Relaxed surfaces of MoTi3C4 (Cmmm)

Miller indices refer to the conventional cell with roughly a = 6.1 Å, b = 8.7 Å, c = 3.1 Å. A slab's termination, or an adsorbate's site, needn't be the most stable one. Unless it was free, the lattice is the bulk crystal's, which may come from another functional.

A (201) slab (16 C, 4 Mo and 12 Ti atoms), relaxed in RPBE:
32
Lattice="6.1585 0 0 0.0159 6.1585 0 0 0 21.2418" pbc="T T F"
C 0.004 0.004 7.301
C 3.061 0.006 7.323
C 0.014 3.061 7.323
C 3.066 3.059 7.316
Ti 4.616 1.535 7.443
Ti 1.547 4.612 7.443
Ti 4.625 4.613 7.437
Mo 1.542 1.539 7.519
C 1.547 1.543 9.491
C 4.617 1.543 9.516
C 1.555 4.613 9.516
C 4.625 4.613 9.496
Ti 3.108 3.1 9.568
Ti 6.152 3.095 9.565
Ti 3.111 6.144 9.565
Mo 6.146 6.131 9.58
C 0.013 0.013 11.746
C 3.083 0.012 11.726
Ti 1.53 1.526 11.674
Ti 4.644 1.531 11.677
C 0.02 3.083 11.726
Ti 1.543 4.64 11.677
Mo 4.666 4.654 11.662
C 3.091 3.083 11.75
Mo 3.095 3.087 13.723
Ti 0.013 0.013 13.805
Ti 3.091 0.014 13.798
Ti 0.021 3.091 13.798
C 1.571 1.567 13.926
C 4.624 1.565 13.919
C 1.577 4.62 13.919
C 4.634 4.622 13.941

A (201) slab with H added as an adsorbate (16 C, 1 H, 4 Mo and 12 Ti atoms), relaxed in RPBE with the first 16 atoms held:
33
Lattice="6.1585 0 0 0.0159 6.1585 0 0 0 21.2418" pbc="T T F"
C 0.004 0.004 6.051
C 3.061 0.006 6.073
C 0.014 3.061 6.073
C 3.066 3.059 6.066
Ti 4.616 1.535 6.193
Ti 1.547 4.612 6.193
Ti 4.625 4.613 6.187
Mo 1.542 1.539 6.269
C 1.547 1.543 8.241
C 4.625 4.613 8.246
C 4.617 1.543 8.266
Ti 3.108 3.1 8.318
Ti 6.152 3.095 8.315
C 1.555 4.613 8.266
Ti 3.111 6.144 8.315
Mo 6.146 6.131 8.33
Ti 1.532 1.527 10.411
Ti 4.643 1.532 10.406
Ti 1.542 4.639 10.432
Mo 4.66 4.649 10.406
C 0.014 0.011 10.498
C 3.076 0.007 10.477
C 0.027 3.082 10.478
C 3.092 3.079 10.495
Ti 3.113 0.021 12.522
Ti 6.139 0.036 12.533
Mo 3.14 3.03 12.459
Ti 6.164 3.071 12.525
C 1.585 1.56 12.68
C 4.63 1.552 12.674
C 4.64 4.606 12.691
C 1.57 4.619 12.754
H 1.412 4.795 13.857
